Relaxed structures: P-6m2 MoC(10-10) on Ia-3d Y3Al5O12(110)

12 cells of MoC(10-10) on 1 of Y3Al5O12(110), with [2-42-9] along [1-1-1]; the film is strained by +3.0% and +0.1% in the plane and −0.9% along its normal. The learned potential PET-MAD placed the film on the substrate, for up to three pairs of terminations. DFT then relaxed up to 6 Å on each side of the interface, with the rest of the substrate held and the rest of the film rigid, and the same atoms of each slab alone.

The interface (50 Al, 60 C, 60 Mo, 120 O and 30 Y atoms), relaxed in r2SCAN+rVV10:
320
Lattice="10.3752 0 0 -3.4584 9.7819 0 0 0 48" pbc="T T F"
O 2.892 2.296 7.357
O 6.026 1.923 7.456
Y 6.268 4.743 7.711
Al 4.393 2.214 8.124
O -0.396 4.885 8.066
O 2.365 5.058 8.134
Y 1.126 3.179 8.226
O 9.148 1.067 8.352
Al 7.525 1.707 8.445
O 2.607 8.514 8.464
Y 0.945 6.583 8.551
O 4.731 6.338 8.694
O 7.456 6.003 8.804
Al 4.174 7.964 8.759
O 7.617 3.453 8.895
O 4.798 3.785 8.885
O 1.243 1.221 9.439
O 0.262 8.615 9.429
Al -1.569 4.86 9.489
Al 10.16 0.236 9.644
Al 3.474 4.933 9.564
Al 1.756 9.605 9.684
O 5.304 8.722 9.815
O 6.725 1.007 9.906
O 4.188 1.4 9.913
O 2.338 3.563 10.251
O -0.522 6.25 10.314
O -0.543 3.616 10.443
O 2.372 6.262 10.42
Al 2.487 1.818 10.475
Y 6.206 6.728 10.55
O -2.572 8.49 10.507
Al -0.863 7.964 10.579
Y 6.189 3.144 10.71
O 4.669 4.9 11.123
O 7.504 4.935 11.152
O 9.819 0.797 11.359
O 2.14 9.021 11.374
Al 9.49 2.49 11.719
Y 0.882 4.869 11.661
Y 7.756 0.021 11.793
Al 2.604 7.348 11.768
O 2.281 1.379 12.202
O 7.802 2.295 12.19
O 4.287 7.559 12.173
O -0.493 8.421 12.293
Al 4.314 4.298 12.738
Y -2.606 9.163 12.722
Y 4.281 0.581 12.801
O 5.27 2.787 12.77
Al 7.79 5.514 12.774
O 6.797 6.979 12.8
O 0.138 3.12 12.999
O 1.591 6.662 12.999
O 2.621 3.998 13.142
O -0.892 5.784 13.142
O 6.45 0.593 13.663
O 5.654 9.189 13.663
Al 1.729 2.446 13.831
Al 6.917 2.446 13.831
Al 0 7.336 13.831
Al 5.188 7.336 13.831
O 7.383 4.298 13.999
O 4.721 5.483 13.999
O 0.837 0.893 14.52
O 0.892 8.889 14.52
O 3.321 1.771 14.663
O -1.592 8.011 14.663
O 8.508 2.062 14.831
O 3.596 7.72 14.831
Al 9.511 0.611 14.89
Y -0.865 4.28 14.89
Y 2.594 5.502 14.89
Al 2.594 9.171 14.89
O 1.263 3.517 15.351
O 0.467 6.264 15.351
O 6.025 2.625 15.52
O 6.08 7.157 15.52
Y 2.594 0 15.949
Al 4.323 2.446 15.949
Y 6.052 4.891 15.949
Al -2.594 7.336 15.949
O 3.925 4.11 16.378
O 8.18 5.672 16.378
O 9.209 0.083 16.546
O 2.895 9.699 16.546
Y 7.781 1.834 17.008
Al 0.865 3.057 17.008
Al 0.865 6.725 17.008
Y 4.323 7.948 17.008
O -0.837 3.518 17.067
O 2.567 6.264 17.067
O 4.021 1.276 17.235
O -2.292 8.506 17.235
O 1.166 1.358 17.378
O 0.563 8.424 17.378
O 7.054 3.833 17.898
O 5.05 5.949 17.898
Al 0 0 18.066
Al 5.188 0 18.066
Al -1.729 4.891 18.066
Al 3.458 4.891 18.066
O 1.867 3.833 18.234
O -0.138 5.949 18.234
O 6.354 1.358 18.755
O 5.751 8.424 18.755
O 9.209 1.276 18.898
O 2.895 8.506 18.898
Y 2.594 1.834 19.125
Al 6.052 3.057 19.125
O 4.35 3.518 19.066
O 7.754 6.264 19.066
Al 6.052 6.725 19.125
Y -0.865 7.948 19.125
O 4.021 0.083 19.587
O -2.292 9.699 19.587
O -1.263 4.11 19.755
O 2.992 5.672 19.755
Y 7.781 0 20.184
Al -0.865 2.446 20.184
Y 0.865 4.891 20.184
Al 2.594 7.336 20.184
O 0.837 2.625 20.613
O 0.892 7.157 20.613
O 6.45 3.517 20.781
O 5.654 6.264 20.781
Al 4.323 0.611 21.243
Y 4.323 4.28 21.243
Y 7.781 5.502 21.243
Al -2.594 9.171 21.243
O 3.321 2.062 21.302
O -1.592 7.72 21.302
O 8.508 1.771 21.47
O 3.596 8.011 21.47
O 6.025 0.893 21.613
O 6.08 8.889 21.613
O 2.196 4.298 22.134
O -0.467 5.483 22.134
Al 1.729 2.446 22.302
Al 6.917 2.446 22.302
Al 0 7.336 22.302
Al 5.188 7.336 22.302
O 1.263 0.593 22.47
O 0.467 9.189 22.47
O 7.829 3.989 23.002
O 4.292 5.786 22.978
O 5.321 3.117 23.112
O 6.779 6.67 23.143
O 0.142 2.767 23.334
Al -0.818 4.244 23.313
Y 9.5 0.601 23.407
Al 2.583 5.518 23.382
O 1.608 6.982 23.365
Y 2.579 9.128 23.356
O 7.376 1.404 23.825
O 4.702 8.405 23.854
O 2.631 2.259 23.953
O -0.91 7.579 23.967
Y -0.918 9.772 24.339
Al 4.312 2.453 24.388
Y 6.033 4.884 24.41
Al -2.571 7.325 24.421
O 4.629 0.752 24.788
O -0.415 4.895 24.861
O -2.993 8.989 24.891
O 2.405 4.946 25.038
Al 7.764 1.911 25.454
Y 1.094 3.159 25.502
Al 4.299 7.902 25.507
O 2.632 8.5 25.615
O 9.383 1.249 25.663
O 4.689 3.564 25.686
O 7.514 6.111 25.691
O 4.754 6.238 25.801
Y 1.061 6.691 25.819
O 7.498 3.59 25.928
Al -1.513 4.908 26.279
Al 5.024 0.088 26.407
O 1.656 1.056 26.444
O 6.657 1.047 26.581
Al -3.305 9.77 26.6
Al 3.515 4.932 26.711
O 0.237 8.683 26.749
O 5.334 8.627 26.782
O -0.395 3.697 27.019
O -0.698 6.269 27.119
O 2.548 3.44 27.28
O 2.506 6.261 27.353
Y 6.222 6.657 27.491
O 4.345 1.306 27.598
Y 5.837 2.994 27.592
O -2.582 8.382 27.581
Al 2.65 1.772 27.772
Al -0.944 7.824 27.807
O 4.968 4.889 28.013
Y 7.894 0.226 28.131
O 9.977 0.953 28.265
Al -0.77 2.689 28.279
O 7.877 2.466 28.561
O 7.677 5.128 28.589
C 2.054 1.599 29.844
C 7.704 4.926 29.871
C -0.905 7.396 29.939
C -0.324 3.302 30.084
C 3.128 8.217 30.112
C 5.907 2.427 30.188
C 1.396 5.706 30.204
C 5.482 6.553 30.157
C 0.806 9.765 30.221
C 3.669 4.09 30.286
C 7.143 8.939 30.325
C 8.285 0.782 30.612
Mo -0.016 1.224 30.708
Mo 7.99 2.839 30.723
Mo 1.674 3.664 30.714
Mo 5.663 4.488 30.721
Mo -0.606 5.307 30.704
Mo 3.386 6.128 30.707
Mo 1.097 7.751 30.734
Mo -1.171 9.383 30.731
Mo 6.236 0.378 30.841
Mo 3.991 2.029 30.784
Mo 7.426 6.946 30.769
Mo 5.116 8.504 30.836
C 1.103 0.436 32.411
C 9.194 2.074 32.425
C 2.824 2.862 32.43
C 6.867 3.686 32.391
C 0.53 4.494 32.409
C 4.552 5.301 32.43
C -1.764 6.119 32.397
C 2.254 6.919 32.42
C -0.056 8.56 32.428
C 5.116 1.233 32.489
C 6.301 7.742 32.489
C 3.97 9.361 32.524
Mo 3.109 0.819 33.249
Mo 7.155 1.652 33.249
Mo 0.814 2.455 33.233
Mo 4.844 3.273 33.247
Mo 8.888 4.095 33.222
Mo 2.54 4.898 33.235
Mo 6.58 5.71 33.239
Mo 0.236 6.522 33.231
Mo -2.06 8.158 33.244
Mo 9.47 0.015 33.251
Mo 4.267 7.33 33.263
Mo 1.958 8.965 33.26
C 4.271 0.006 34.911
C 8.306 0.821 34.911
C 1.966 1.636 34.911
C 6.001 2.451 34.911
C -0.34 3.266 34.911
C 3.695 4.081 34.911
C 7.73 4.896 34.911
C 1.389 5.712 34.911
C 5.424 6.527 34.911
C -0.916 7.342 34.911
C 3.119 8.157 34.911
C 7.153 8.972 34.911
Mo 6.286 0.414 35.736
Mo -0.055 1.229 35.736
Mo 3.98 2.045 35.736
Mo 8.015 2.86 35.736
Mo 1.674 3.675 35.736
Mo 5.709 4.49 35.736
Mo -0.631 5.305 35.736
Mo 3.404 6.12 35.736
Mo 7.439 6.935 35.736
Mo 1.098 7.751 35.736
Mo 5.133 8.566 35.736
Mo -1.208 9.381 35.736
C 1.098 0.414 37.404
C 5.133 1.229 37.404
C 9.168 2.044 37.404
C 2.827 2.86 37.404
C 6.862 3.675 37.404
C 0.522 4.49 37.404
C 4.556 5.305 37.404
C -1.784 6.12 37.404
C 2.251 6.935 37.404
C 6.286 7.751 37.404
C -0.055 8.566 37.404
C 3.98 9.381 37.404
Mo 9.455 0.008 38.236
Mo 3.115 0.823 38.236
Mo 7.149 1.638 38.236
Mo 0.809 2.453 38.236
Mo 4.844 3.268 38.236
Mo 8.879 4.084 38.236
Mo 2.538 4.899 38.236
Mo 6.573 5.714 38.236
Mo 0.233 6.529 38.236
Mo 4.267 7.344 38.236
Mo -2.073 8.159 38.236
Mo 1.962 8.975 38.236
C 4.266 0.005 39.965
C 8.301 0.821 39.965
C 1.961 1.636 39.965
C 5.995 2.451 39.965
C -0.345 3.266 39.965
C 3.69 4.081 39.965
C 7.725 4.896 39.965
C 1.384 5.711 39.965
C 5.419 6.527 39.965
C -0.921 7.342 39.965
C 3.114 8.157 39.965
C 7.148 8.972 39.965
Mo 6.283 0.414 40.626
Mo -0.057 1.229 40.626
Mo 3.978 2.044 40.626
Mo 8.012 2.859 40.626
Mo 1.672 3.675 40.626
Mo 5.707 4.49 40.626
Mo -0.634 5.305 40.626
Mo 3.401 6.12 40.626
Mo 7.436 6.935 40.626
Mo 1.096 7.75 40.626
Mo 5.13 8.566 40.626
Mo -1.21 9.381 40.626

The strained slab of P-6m2 MoC(10-10) alone (60 C and 60 Mo atoms), relaxed in r2SCAN+rVV10:
120
Lattice="10.3752 0 0 -3.4584 9.7819 0 0 0 24" pbc="T T F"
C 4.247 0.028 6.757
C 8.282 0.843 6.757
C 1.941 1.658 6.757
C 5.976 2.474 6.758
C -0.364 3.289 6.758
C 3.671 4.104 6.757
C 7.705 4.919 6.757
C 1.365 5.734 6.758
C 5.4 6.549 6.758
C -0.941 7.365 6.757
C 3.094 8.18 6.757
C 7.129 8.995 6.757
Mo 6.264 0.436 7.317
Mo -0.076 1.25 7.317
Mo 3.958 2.066 7.317
Mo 7.994 2.881 7.317
Mo 1.652 3.697 7.317
Mo 5.688 4.511 7.317
Mo -0.653 5.327 7.317
Mo 3.382 6.141 7.317
Mo 7.417 6.957 7.317
Mo 1.077 7.772 7.317
Mo 5.111 8.587 7.317
Mo -1.229 9.402 7.317
C 1.077 0.436 9.022
C 5.112 1.251 9.022
C 9.146 2.066 9.022
C 2.806 2.881 9.022
C 6.841 3.696 9.022
C 0.5 4.511 9.022
C 4.535 5.327 9.022
C -1.805 6.142 9.022
C 2.23 6.957 9.022
C 6.265 7.772 9.022
C -0.076 8.587 9.022
C 3.959 9.402 9.022
Mo 9.434 0.028 9.82
Mo 3.094 0.844 9.82
Mo 7.129 1.659 9.82
Mo 0.788 2.474 9.82
Mo 4.823 3.289 9.82
Mo 8.858 4.104 9.82
Mo 2.518 4.919 9.82
Mo 6.552 5.734 9.82
Mo 0.212 6.55 9.82
Mo 4.247 7.365 9.82
Mo -2.094 8.18 9.82
Mo 1.941 8.995 9.82
C 4.248 0.028 11.488
C 8.283 0.843 11.488
C 1.942 1.658 11.488
C 5.977 2.473 11.488
C -0.363 3.289 11.488
C 3.672 4.104 11.488
C 7.707 4.919 11.488
C 1.366 5.734 11.488
C 5.401 6.549 11.488
C -0.94 7.364 11.488
C 3.095 8.18 11.488
C 7.13 8.995 11.488
Mo 6.262 0.436 12.312
Mo -0.078 1.252 12.312
Mo 3.957 2.067 12.312
Mo 7.991 2.882 12.312
Mo 1.651 3.697 12.312
Mo 5.686 4.512 12.312
Mo -0.655 5.327 12.312
Mo 3.38 6.143 12.312
Mo 7.415 6.958 12.312
Mo 1.075 7.773 12.312
Mo 5.109 8.588 12.312
Mo -1.231 9.403 12.312
C 1.075 0.436 13.98
C 5.109 1.252 13.98
C 9.144 2.067 13.98
C 2.804 2.882 13.98
C 6.839 3.697 13.98
C 0.498 4.512 13.98
C 4.533 5.327 13.98
C -1.807 6.143 13.98
C 2.227 6.958 13.98
C 6.262 7.773 13.98
C -0.078 8.588 13.98
C 3.957 9.403 13.98
Mo 9.432 0.03 14.812
Mo 3.091 0.845 14.812
Mo 7.126 1.661 14.812
Mo 0.786 2.476 14.812
Mo 4.82 3.291 14.812
Mo 8.855 4.106 14.812
Mo 2.515 4.921 14.812
Mo 6.55 5.736 14.812
Mo 0.209 6.551 14.812
Mo 4.244 7.367 14.812
Mo -2.096 8.182 14.812
Mo 1.938 8.997 14.812
C 4.243 0.028 16.541
C 8.278 0.843 16.541
C 1.937 1.658 16.541
C 5.972 2.473 16.541
C -0.368 3.288 16.541
C 3.666 4.103 16.541
C 7.701 4.919 16.541
C 1.361 5.734 16.541
C 5.396 6.549 16.541
C -0.945 7.364 16.541
C 3.09 8.179 16.541
C 7.125 8.994 16.541
Mo 6.26 0.436 17.202
Mo -0.081 1.251 17.202
Mo 3.954 2.067 17.202
Mo 7.989 2.882 17.202
Mo 1.649 3.697 17.202
Mo 5.684 4.512 17.202
Mo -0.657 5.327 17.202
Mo 3.378 6.142 17.202
Mo 7.413 6.957 17.202
Mo 1.072 7.773 17.202
Mo 5.107 8.588 17.202
Mo -1.233 9.403 17.202
